Relaxed structures: R-3c GaF3(01-12) on I-42m Zr3GeO8(001)

1 cell of GaF3(01-12) on 1 of Zr3GeO8(001), with [01-1-1] along [100]; the film is strained by +3.7% and −3.8% in the plane and +0.5% along its normal. The learned potential PET-MAD placed the film on the substrate, for up to three pairs of terminations. DFT then relaxed up to 6 Å on each side of the interface, with the rest of the substrate held and the rest of the film rigid, and the same atoms of each slab alone.

The interface (36 F, 12 Ga, 4 Ge, 32 O and 12 Zr atoms), relaxed in r2SCAN+rVV10:
96
Lattice="5.0088 0 0 0 5.0088 0 0 0 56" pbc="T T F"
O 1.334 1.342 7.083
O 3.663 3.671 7.082
Ge 2.499 2.505 7.789
Zr 5.003 0.002 8.019
O 3.58 1.425 8.75
O 1.418 3.585 8.751
O 0.961 0.966 9.685
O 4.038 4.044 9.684
Zr 2.501 0.003 10.575
Zr 5.007 2.507 10.575
O 3.478 1.532 11.505
O 1.53 3.48 11.504
O 1.069 1.069 12.268
O 3.94 3.94 12.268
Ge 0 0 13.204
Zr 2.504 2.504 13.204
O 3.94 1.069 14.141
O 1.069 3.94 14.141
O 1.519 1.519 14.866
O 3.49 3.49 14.866
Zr 2.504 0 15.818
Zr 0 2.504 15.818
O 4.023 0.986 16.77
O 0.986 4.023 16.77
O 1.435 1.435 17.495
O 3.573 3.573 17.495
Zr 0 0 18.432
Ge 2.504 2.504 18.432
O 3.573 1.435 19.369
O 1.435 3.573 19.369
O 0.986 0.986 20.093
O 4.023 4.023 20.093
Zr 2.504 0 21.045
Zr 0 2.504 21.045
O 3.481 1.545 21.945
O 1.503 3.478 22.026
O 3.922 3.958 22.727
O 1.155 0.997 22.766
Zr 2.509 2.485 23.666
Ge 0.014 4.981 23.666
O 4.067 1.253 24.412
O 0.99 3.895 24.688
O 3.422 3.527 25.291
O 1.583 1.473 25.548
Zr 4.862 2.39 26.212
Zr 2.382 4.833 26.413
O 4.074 0.724 26.871
O 0.936 3.774 27.514
F 3.432 2.982 27.817
F 2.386 0.502 28.754
F 0.001 1.093 29.135
Ga 0.84 4.371 29.309
Ga 3.412 2.001 29.465
F 1.835 2.857 29.908
F 4.324 3.572 30.021
F 1.155 4.99 31.11
F 3.529 1.251 31.17
F 0.323 2.792 32.46
F 2.832 3.454 32.484
Ga 3.76 1.875 32.937
Ga 1.256 4.381 32.901
F 4.695 0.294 33.374
F 2.199 0.939 33.392
F 3.953 2.498 34.688
F 1.415 3.748 34.688
F 3.17 0.289 35.995
F 0.664 0.939 35.999
Ga 4.108 1.87 36.464
Ga 1.603 4.374 36.465
F 2.54 2.799 36.925
F 0.044 3.444 36.942
F 4.268 1.244 38.239
F 1.797 5.003 38.239
F 1.014 2.793 39.546
F 3.517 3.444 39.55
Ga 4.456 1.87 40.016
Ga 1.952 4.374 40.015
F 0.384 0.294 40.476
F 2.897 0.939 40.493
F 4.65 2.498 41.79
F 2.112 3.748 41.79
F 3.867 0.289 43.097
F 1.362 0.939 43.101
Ga 4.802 1.875 43.526
Ga 2.303 4.382 43.606
F 3.241 2.795 44.026
F 0.736 3.436 44.035
F 4.957 1.181 45.26
F 2.46 4.952 45.419
F 1.62 2.854 46.727
F 4.21 3.483 46.676
Ga 0.088 1.882 46.951
Ga 2.628 4.426 47.296
F 1.06 0.472 47.646
F 3.598 1.068 47.607
F 2.798 3.801 48.916

The strained slab of R-3c GaF3(01-12) alone (36 F and 12 Ga atoms), relaxed in r2SCAN+rVV10:
48
Lattice="5.0088 0 0 0 5.0088 0 0 0 34.56" pbc="T T F"
F 3.281 2.439 6.604
F 2.468 0.162 7.916
F 5.006 0.757 7.874
Ga 3.441 1.812 8.224
Ga 0.969 4.356 8.569
F 1.856 2.754 8.836
F 4.445 3.384 8.802
F 3.605 1.283 10.099
F 1.113 0.047 10.261
F 0.321 2.795 11.484
F 2.823 3.435 11.493
Ga 3.762 1.85 11.914
Ga 1.263 4.359 11.994
F 4.701 0.284 12.415
F 2.205 0.929 12.432
F 3.958 2.488 13.729
F 1.42 3.738 13.729
F 3.175 0.279 15.036
F 0.67 0.929 15.04
Ga 4.114 1.86 15.505
Ga 1.609 4.364 15.505
F 2.545 2.788 15.966
F 0.049 3.433 15.983
F 4.273 1.233 17.28
F 1.803 4.992 17.28
F 1.02 2.783 18.586
F 3.523 3.433 18.591
Ga 4.462 1.859 19.056
Ga 1.958 4.364 19.056
F 0.39 0.284 19.517
F 2.902 0.929 19.534
F 4.656 2.488 20.831
F 2.118 3.738 20.831
F 3.873 0.279 22.137
F 1.367 0.929 22.141
Ga 4.807 1.865 22.567
Ga 2.309 4.372 22.646
F 3.246 2.784 23.066
F 0.742 3.426 23.075
F 4.962 1.171 24.301
F 2.466 4.941 24.46
F 4.216 3.473 25.716
F 1.626 2.844 25.768
Ga 0.093 1.871 25.992
Ga 2.634 4.416 26.337
F 3.603 1.057 26.648
F 1.066 0.462 26.686
F 2.804 3.79 27.956

The interface (36 F, 12 Ga, 4 Ge, 32 O and 12 Zr atoms), relaxed in r2SCAN+rVV10:
96
Lattice="5.0088 0 0 0 5.0088 0 0 0 56" pbc="T T F"
O 1.163 1.177 6.975
O 3.839 3.853 6.976
Zr 2.498 0.009 7.933
Zr 5.004 2.514 7.933
O 3.505 1.508 8.825
O 1.502 3.511 8.824
O 1.074 1.077 9.651
O 3.936 3.934 9.65
Zr 2.503 2.506 10.537
Ge 0 0 10.561
O 3.93 1.078 11.473
O 1.079 3.932 11.474
O 1.519 1.519 12.217
O 3.49 3.49 12.217
Zr 2.504 0 13.168
Zr 0 2.504 13.168
O 4.023 0.986 14.12
O 0.986 4.023 14.12
O 1.435 1.435 14.845
O 3.573 3.573 14.845
Zr 0 0 15.782
Ge 2.504 2.504 15.782
O 3.573 1.435 16.719
O 1.435 3.573 16.719
O 0.986 0.986 17.444
O 4.023 4.023 17.444
Zr 2.504 0 18.396
Zr 0 2.504 18.396
O 3.49 1.519 19.347
O 1.519 3.49 19.347
O 1.069 1.069 20.072
O 3.94 3.94 20.072
Ge 0 0 21.009
Zr 2.504 2.504 21.009
O 3.97 1.127 21.893
O 1.043 3.94 21.969
O 3.482 3.525 22.644
O 1.578 1.528 22.753
Zr 4.982 2.526 23.551
Zr 2.523 4.986 23.704
O 4.261 0.838 24.411
O 1.105 3.817 24.641
O 3.61 3.57 25.3
O 1.771 1.128 25.559
Zr 0.099 4.956 26.174
Ge 2.749 2.407 26.367
O 4.157 1.517 26.867
O 1.66 3.222 27.483
F 4.177 4.198 27.871
F 0.737 0.976 28.954
F 3.212 1.619 29.147
Ga 1.652 2.649 29.352
Ga 4.185 0.07 29.571
F 2.6 4.185 29.949
F 0.128 3.501 30.008
F 1.821 2.024 31.207
F 4.382 0.738 31.283
F 3.583 3.535 32.563
F 1.083 4.194 32.575
Ga 4.521 0.095 33.048
Ga 2.008 2.598 32.993
F 2.957 1.031 33.495
F 0.444 1.676 33.478
F 2.172 3.231 34.792
F 4.71 4.481 34.792
F 1.422 1.031 36.103
F 3.927 1.681 36.099
Ga 4.866 0.101 36.568
Ga 2.361 2.605 36.569
F 0.801 3.535 37.046
F 3.297 4.181 37.029
F 0.017 0.727 38.343
F 2.555 1.977 38.343
F 1.772 4.186 39.65
F 4.275 3.536 39.654
Ga 0.205 0.101 40.119
Ga 2.71 2.605 40.119
F 3.654 1.031 40.597
F 1.141 1.676 40.58
F 2.87 3.231 41.894
F 0.399 4.481 41.894
F 2.119 1.031 43.205
F 4.625 1.681 43.201
Ga 0.55 0.095 43.63
Ga 3.061 2.597 43.709
F 1.494 3.543 44.138
F 3.998 4.185 44.129
F 0.705 0.789 45.364
F 3.218 2.028 45.523
F 4.968 3.496 46.78
F 2.378 4.125 46.831
Ga 0.845 0.089 47.055
Ga 3.385 2.553 47.4
F 4.355 0.903 47.711
F 1.818 1.498 47.75
F 3.556 3.178 49.02
